Relaxed surfaces of SrPd2Sb2 (P4/nmm)

Miller indices refer to the conventional cell with roughly a = 4.7 Å, c = 10.7 Å. A slab's termination, or an adsorbate's site, needn't be the most stable one. Unless it was free, the lattice is the bulk crystal's, which may come from another functional.

A (100) slab (12 Pd, 12 Sb and 6 Sr atoms), relaxed in r2SCAN:
30
Lattice="4.6661 0 0 0 10.7758 0 0 0 27.0653" pbc="T T F"
Sb 1.167 5.4 7.459
Sb 3.5 9.481 7.561
Pd 3.5 6.776 7.768
Sr 3.5 2.567 7.869
Pd 1.167 10.634 8.12
Pd 1.167 4.05 9.848
Pd 3.5 0.028 9.911
Sb 3.5 5.368 9.946
Sr 1.167 8.105 9.957
Sb 1.167 1.378 10.234
Sb 1.167 5.314 12.342
Pd 3.5 6.713 12.324
Sb 3.5 9.389 12.266
Sr 3.5 2.641 12.443
Pd 1.167 10.752 12.534
Pd 3.5 0.024 14.531
Sr 1.167 8.135 14.622
Pd 1.167 4.063 14.742
Sb 3.5 5.461 14.723
Sb 1.167 1.386 14.799
Sb 3.5 9.398 16.831
Sr 3.5 2.671 17.108
Sb 1.167 5.408 17.12
Pd 3.5 6.726 17.217
Pd 1.167 10.748 17.154
Pd 3.5 0.142 18.945
Sr 1.167 8.209 19.196
Pd 1.167 3.999 19.297
Sb 1.167 1.295 19.504
Sb 3.5 5.376 19.606

A (112) slab (16 Pd, 16 Sb and 8 Sr atoms), relaxed in r2SCAN:
40
Lattice="6.5989 0 0 0 12.6358 0 0 0 25.2307" pbc="T T F"
Sb 0 11.171 7.792
Sb 1.768 2.857 8.072
Sb 4.831 2.857 8.072
Pd 0 4.796 8.157
Sr 3.299 12.235 8.434
Sr 3.299 6.112 8.578
Pd 1.411 9.217 8.866
Pd 5.188 9.217 8.866
Pd 0 0.965 8.951
Sb 0 7.082 9.327
Pd 3.299 3.106 10.33
Sb 3.299 9.524 10.6
Sb 1.628 1.147 11.102
Sb 4.971 1.147 11.102
Sr 0 4.246 11.202
Pd 1.773 7.413 11.337
Pd 4.826 7.413 11.337
Sr 0 10.677 11.301
Sb 3.299 5.278 11.911
Pd 3.299 11.801 11.957
Pd 0 1.409 13.274
Sb 0 7.932 13.32
Sr 3.299 2.533 13.93
Pd 1.527 5.797 13.894
Pd 5.072 5.797 13.894
Sr 3.299 8.964 14.029
Sb 1.671 12.063 14.128
Sb 4.928 12.063 14.128
Sb 0 3.686 14.631
Pd 0 10.104 14.9
Sb 3.299 6.128 15.903
Pd 3.299 12.245 16.28
Pd 1.888 3.993 16.365
Pd 4.711 3.993 16.365
Sr 0 7.098 16.653
Sr 0 0.975 16.797
Pd 3.299 8.414 17.074
Sb 1.531 10.353 17.159
Sb 5.067 10.353 17.159
Sb 3.299 2.039 17.439

A (101) slab (12 Pd, 12 Sb and 6 Sr atoms), relaxed in r2SCAN:
30
Lattice="4.6661 0 0 0 11.7427 0 0 0 28.3245" pbc="T T F"
Sr 1.167 2.183 8.108
Sb 3.5 4.695 8.652
Sb 3.5 0.022 9.223
Pd 1.167 10.546 9.284
Pd 1.167 5.751 9.424
Pd 3.5 2.525 10.39
Sb 1.167 8.209 10.494
Pd 3.5 9.527 10.766
Sb 1.167 3.708 11.044
Sr 1.167 0.163 11.973
Sr 3.5 6.136 12.042
Sb 3.5 2.667 13.119
Pd 1.167 8.442 13.207
Sb 3.5 9.734 13.482
Pd 1.167 3.924 13.733
Pd 3.5 0.402 14.592
Sb 1.167 6.335 14.842
Pd 3.5 7.627 15.118
Sb 1.167 1.659 15.205
Sr 1.167 9.933 16.283
Sr 3.5 4.163 16.352
Sb 3.5 0.618 17.28
Pd 1.167 6.542 17.558
Sb 3.5 7.859 17.831
Pd 1.167 1.801 17.934
Pd 3.5 10.318 18.901
Pd 3.5 5.523 19.04
Sb 1.167 4.304 19.101
Sb 1.167 11.374 19.673
Sr 3.5 2.143 20.216

A (103) slab (16 Pd, 16 Sb and 8 Sr atoms), relaxed in r2SCAN:
40
Lattice="4.6661 0 0 0 17.6656 0 0 0 25.362" pbc="T T F"
Sb 3.5 6.367 7.586
Pd 3.5 3.747 8.181
Pd 1.167 14.779 8.189
Sb 1.167 12.166 8.316
Sr 1.167 0.705 8.585
Sr 3.5 9.636 8.671
Sb 3.5 15.861 8.663
Pd 1.167 7.007 8.762
Sb 1.167 4.376 9.044
Pd 3.5 13.19 9.049
Sb 3.5 2.39 10.507
Pd 1.167 11.1 10.783
Sb 1.167 8.467 10.934
Pd 3.5 17.364 10.883
Sr 1.167 14.707 11.235
Sr 3.5 5.91 11.255
Pd 1.167 3.271 11.551
Sb 3.5 12.101 11.583
Sb 1.167 0.571 11.999
Pd 3.5 9.436 11.953
Pd 1.167 7.408 13.409
Sb 3.5 16.273 13.363
Sb 1.167 4.743 13.779
Pd 3.5 13.573 13.811
Sr 3.5 2.137 14.127
Sr 1.167 10.934 14.107
Sb 3.5 8.377 14.428
Pd 1.167 17.145 14.479
Pd 3.5 5.744 14.579
Sb 1.167 14.454 14.855
Pd 1.167 3.654 16.313
Sb 3.5 12.468 16.318
Pd 3.5 9.837 16.6
Sb 1.167 0.983 16.699
Sr 1.167 7.207 16.691
Sr 3.5 16.139 16.777
Sb 3.5 4.678 17.046
Pd 3.5 2.064 17.173
Pd 1.167 13.097 17.181
Sb 1.167 10.477 17.776

A (111) slab (32 Pd, 32 Sb and 16 Sr atoms), relaxed in r2SCAN:
80
Lattice="11.7427 0 0 -3.7083 12.6661 0 0 0 28.0195" pbc="T T F"
Sb 3.329 2.892 7.65
Sb 2.506 5.697 7.652
Sb 9.538 6.314 8.12
Sb 7.74 12.496 8.097
Sr -0.156 3.396 8.496
Sr -1.942 9.745 8.594
Pd 2.021 0.868 8.815
Pd 0.309 6.705 8.812
Pd 4.002 4.613 9.646
Pd 9.626 0.808 9.744
Pd 8.515 4.511 9.757
Pd 7.688 7.231 9.773
Pd 6.691 10.725 9.756
Pd 2.102 10.938 9.953
Sr 6.214 1.826 10.107
Sr 4.328 8.139 10.102
Sb 0.77 8.758 10.48
Sb -0.198 12.045 10.48
Sb 2.717 2.536 10.734
Sb 1.791 5.665 10.731
Sb 4.437 11.594 10.739
Sb 6.255 5.285 10.768
Sb 9.777 2.868 11.327
Sb 8.003 9.215 11.401
Sr 0.222 0.069 11.703
Sr -1.622 6.398 11.702
Pd 0.537 3.596 11.927
Pd -1.221 9.954 11.924
Pd 8.459 0.87 12.567
Pd 3.807 1.026 12.626
Pd 7.582 3.814 12.572
Pd 6.605 7.219 12.593
Pd 1.918 7.521 12.631
Pd 5.76 10.163 12.589
Sr 4.104 4.643 13.239
Sr 2.237 10.966 13.215
Sb 6.171 1.798 13.607
Sb 4.317 8.148 13.622
Sb 1.7 2.232 14.017
Sb 0.781 5.371 14.018
Sb -0.163 8.561 14.001
Sb -1.082 11.701 14.002
Sb 8.044 5.785 14.397
Sb 6.189 12.134 14.412
Sr 10.124 2.967 14.805
Sr 8.257 9.29 14.781
Pd 0.519 0.241 15.394
Pd 6.601 3.77 15.431
Pd -1.3 6.411 15.388
Pd 5.755 6.713 15.426
Pd 4.779 10.118 15.447
Pd 7.61 0.396 15.452
Pd 1.839 3.978 16.096
Pd 0.081 10.336 16.092
Sr 4.104 1.197 16.317
Sr 2.24 7.535 16.318
Sb 4.357 4.717 16.618
Sb 2.583 11.065 16.692
Sb 7.924 2.339 17.281
Sb -1.173 8.268 17.289
Sb 6.106 8.647 17.251
Sb -2.099 11.397 17.285
Sb 0.816 1.888 17.539
Sb -0.152 5.175 17.539
Sr 8.032 5.794 17.917
Sr 6.147 12.107 17.912
Pd 10.259 2.995 18.067
Pd 4.672 6.702 18.247
Pd 6.443 0.459 18.276
Pd 5.67 3.207 18.263
Pd 3.845 9.421 18.262
Pd 8.358 9.319 18.373
Pd 2.305 0.399 19.204
Pd 0.309 7.228 19.208
Sr 2.56 4.188 19.426
Sr 0.774 10.537 19.524
Sb 4.621 1.436 19.922
Sb 2.823 7.618 19.9
Sb -1.888 8.236 20.368
Sb -2.711 11.04 20.37

A (201) slab (20 Pd, 20 Sb and 10 Sr atoms), relaxed in r2SCAN:
50
Lattice="4.6661 0 0 0 22.051 0 0 0 26.8011" pbc="T T F"
Sb 3.5 5.306 7.809
Pd 1.167 6.612 8.386
Sb 1.167 9.281 8.459
Sr 3.5 18.866 8.656
Sb 3.5 0.526 9.048
Pd 3.5 10.196 9.235
Pd 1.167 21.358 9.303
Sr 1.167 12.839 9.519
Pd 3.5 3.16 9.562
Sb 3.5 15.52 9.591
Sb 1.167 4.427 9.795
Pd 1.167 16.828 10.152
Sr 3.5 7.308 10.635
Sb 1.167 19.362 10.97
Pd 1.167 9.915 11.104
Pd 3.5 20.818 11.117
Sb 3.5 11.209 11.607
Sr 1.167 1.381 11.691
Pd 3.5 13.88 11.819
Sb 3.5 3.981 12.232
Sb 1.167 15.124 12.226
Pd 1.167 5.317 12.402
Sr 3.5 17.601 12.771
Sb 1.167 7.932 13.093
Pd 3.5 9.277 13.388
Pd 1.167 20.344 13.413
Sb 3.5 21.689 13.708
Sr 1.167 12.019 14.031
Pd 3.5 2.253 14.4
Sb 1.167 3.588 14.569
Sb 3.5 14.497 14.575
Pd 1.167 15.74 14.982
Sr 3.5 6.188 15.11
Sb 1.167 18.412 15.194
Pd 1.167 8.803 15.685
Pd 3.5 19.706 15.697
Sb 3.5 10.258 15.832
Sr 1.167 0.262 16.166
Pd 3.5 12.793 16.649
Sb 3.5 3.143 17.006
Pd 1.167 4.41 17.239
Sb 1.167 14.1 17.21
Sr 3.5 16.782 17.282
Pd 3.5 8.263 17.498
Pd 1.167 19.425 17.566
Sb 1.167 7.044 17.753
Sr 1.167 10.755 18.145
Sb 3.5 20.34 18.342
Pd 3.5 0.958 18.415
Sb 1.167 2.264 18.993

A (113) slab (20 Pd, 20 Sb and 10 Sr atoms), relaxed in r2SCAN with the first 19 atoms held:
50
Lattice="6.5989 0 0 3.2994 14.632 0 0 0 27.3014" pbc="T T F"
Sb 4.949 14.136 11.637
Sb 8.249 14.136 11.637
Pd 6.599 12.004 11.919
Sr 6.599 2.677 12.312
Sb 3.299 7.824 12.56
Pd 1.65 5.704 12.852
Pd 4.949 5.704 12.852
Sb 3.299 3.584 13.145
Sr 6.599 8.731 13.393
Pd 3.299 14.036 13.786
Sb 4.949 11.904 14.067
Sb 8.249 11.904 14.067
Pd 3.299 9.772 14.349
Sr 3.299 0.445 14.742
Sb 6.599 5.592 14.99
Pd 1.65 3.472 15.282
Pd 4.949 3.472 15.282
Sb 6.599 1.352 15.575
Sr 3.299 6.499 15.823
Sb 3.299 12.251 7.769
Pd 4.707 10.13 8.378
Pd 8.491 10.13 8.378
Sb 3.299 7.971 8.525
Sr 6.599 13.178 8.621
Sb 1.741 1.696 9.021
Sb 4.857 1.696 9.021
Pd 6.599 3.615 9.364
Pd 3.299 14.297 9.496
Sr 3.299 4.782 9.908
Sb 6.599 10.058 10.128
Pd 5.039 7.899 10.495
Pd 8.159 7.899 10.495
Sb 6.599 5.77 10.747
Sr 3.299 11.028 11.058
Pd 3.299 1.599 11.275
Pd 6.599 11.719 16.227
Sb 4.949 9.556 16.469
Sb 8.249 9.556 16.469
Pd 6.599 7.462 17.008
Sr 3.299 12.812 17.042
Pd 1.86 1.164 17.398
Pd 4.739 1.164 17.398
Sb 3.299 3.342 17.363
Sb 6.599 13.648 18.136
Sr 6.599 4.231 18.172
Pd 3.299 9.035 18.454
Pd 3.299 5.458 18.783
Sr 6.599 10.385 19.241
Sb 5.112 7.261 19.341
Sb 8.085 7.261 19.341
